Relaxed structures: Fm-3m YP(100) on Im-3m W(100)

5 cells of YP(100) on 8 of W(100), with [031] along [01-1]; the film is strained by −0.3% and −0.3% in the plane and +0.3% along its normal. The learned potential PET-MAD placed the film on the substrate, for up to three pairs of terminations. DFT then relaxed up to 6 Å on each side of the interface, with the rest of the substrate held and the rest of the film rigid, and the same atoms of each slab alone.

The interface (25 P, 64 W and 25 Y atoms), relaxed in r2SCAN+rVV10:
114
Lattice="6.3177 6.3177 0 -6.3177 6.3177 0 0 0 38.4" pbc="T T F"
W -1.573 1.579 6.904
W -4.732 4.738 6.904
W -1.573 4.738 6.904
W 1.586 4.738 6.904
W -4.732 7.897 6.904
W -1.573 7.897 6.904
W 1.586 7.897 6.904
W -1.573 11.055 6.904
W -3.156 3.159 8.298
W 0.002 3.159 8.298
W -6.315 6.318 8.298
W -3.156 6.318 8.298
W 0.002 6.318 8.298
W 3.161 6.318 8.298
W -3.156 9.477 8.298
W 0.002 9.477 8.298
W -1.579 1.579 9.949
W 1.58 1.579 9.949
W -4.738 4.738 9.949
W -1.579 4.738 9.949
W 1.58 4.738 9.949
W 4.739 4.738 9.949
W -1.579 7.897 9.949
W 1.58 7.897 9.949
W 0 0 11.493
W -3.159 3.159 11.493
W 0 3.159 11.493
W 3.159 3.159 11.493
W -3.159 6.318 11.493
W 0 6.318 11.493
W 3.159 6.318 11.493
W 0 9.476 11.493
W -1.581 1.591 13.099
W 1.579 1.579 13.099
W -1.58 4.738 13.095
W 1.59 4.739 13.099
W 4.738 4.738 13.095
W -1.579 7.886 13.099
W 1.579 7.897 13.099
W 1.568 11.055 13.099
W -0.006 0.017 14.638
W 0.017 3.164 14.638
W -3.177 6.312 14.638
W -3.154 9.459 14.638
W 0.026 6.295 14.659
W 3.181 6.345 14.66
W -0.023 9.45 14.659
W 3.132 9.499 14.66
W -1.58 4.738 16.241
W 4.738 4.738 16.241
W 1.579 1.58 16.32
W -1.576 1.655 16.269
W 1.654 4.734 16.269
W -1.585 7.822 16.268
W 1.579 7.897 16.283
W 1.504 11.061 16.268
W -0.004 3.307 17.741
W -3.155 6.171 17.74
W 6.169 6.314 17.74
W -3.012 9.481 17.74
W 0.248 6.136 17.84
W 3.341 6.567 17.841
W -0.184 9.228 17.839
W 2.908 9.66 17.84
P 1.578 7.897 19.263
Y 1.578 1.58 19.985
P 0.169 4.261 19.995
P -3.333 5.215 19.994
P 5.213 6.489 19.994
P -2.06 9.305 19.995
Y -2.088 2.666 20.286
Y 2.663 5.244 20.286
Y -1.076 6.811 20.286
Y 0.491 10.55 20.286
P 1.576 1.579 22.884
P -2.226 2.821 23.003
Y 0.297 4.1 22.977
Y -3.461 5.377 22.977
P 2.818 5.382 23.003
Y 5.374 6.617 22.977
P -0.939 6.656 23.003
Y -2.221 9.177 22.977
P 0.335 10.412 23.003
Y 1.576 7.897 23.087
Y 1.577 1.579 25.813
Y -2.214 2.843 25.813
P 0.313 4.106 25.813
P -3.477 5.37 25.813
Y 2.84 5.37 25.813
Y -0.95 6.633 25.813
P 5.367 6.633 25.813
P 1.577 7.897 25.813
P -2.214 9.161 25.813
Y 0.313 10.424 25.813
P 1.573 1.583 28.633
P -2.217 2.847 28.633
P 2.837 5.374 28.633
P -0.954 6.637 28.633
P 0.31 10.428 28.633
Y 0.313 4.109 28.659
Y -3.478 5.372 28.659
Y 5.367 6.636 28.659
Y 1.576 7.9 28.659
Y -2.214 9.163 28.659
Y 1.577 1.584 31.389
Y -2.214 2.847 31.389
Y 2.84 5.375 31.389
Y -0.95 6.638 31.389
Y 0.313 10.429 31.389
P 0.314 4.111 31.509
P -3.477 5.375 31.509
P 5.368 6.638 31.509
P 1.577 7.902 31.509
P -2.213 9.165 31.509

The strained slab of Fm-3m YP(100) alone (25 P and 25 Y atoms), relaxed in r2SCAN+rVV10:
50
Lattice="6.3177 6.3177 0 -6.3177 6.3177 0 0 0 25.6" pbc="T T F"
P 0.31 4.105 7.104
P -3.481 5.368 7.104
P 5.364 6.632 7.104
P 1.574 7.895 7.104
P -2.217 9.159 7.104
Y 1.573 1.578 7.223
Y -2.217 2.841 7.223
Y 2.837 5.368 7.223
Y -0.954 6.632 7.223
Y 0.31 10.423 7.223
P 1.57 1.577 9.979
P -2.22 2.84 9.979
Y 0.309 4.102 9.954
Y -3.482 5.366 9.954
P 2.834 5.368 9.979
P -0.957 6.631 9.979
Y 5.363 6.63 9.954
Y 1.572 7.893 9.954
Y -2.218 9.157 9.954
P 0.307 10.422 9.979
Y 1.575 1.573 12.801
Y -2.216 2.837 12.801
P 0.311 4.101 12.801
P -3.479 5.364 12.801
Y 2.838 5.364 12.801
Y -0.952 6.628 12.801
P 5.365 6.628 12.801
P 1.575 7.891 12.801
P -2.216 9.155 12.801
Y 0.311 10.418 12.801
P 1.571 1.577 15.62
P -2.219 2.841 15.62
Y 0.311 4.103 15.646
Y -3.48 5.367 15.646
P 2.835 5.368 15.62
P -0.956 6.631 15.62
Y 5.365 6.63 15.646
Y 1.574 7.894 15.646
Y -2.216 9.157 15.646
P 0.308 10.422 15.62
Y 1.575 1.578 18.376
Y -2.216 2.842 18.376
Y 2.838 5.369 18.376
Y -0.952 6.632 18.376
Y 0.311 10.423 18.376
P 0.312 4.105 18.496
P -3.479 5.369 18.496
P 5.366 6.632 18.496
P 1.575 7.896 18.496
P -2.215 9.159 18.496
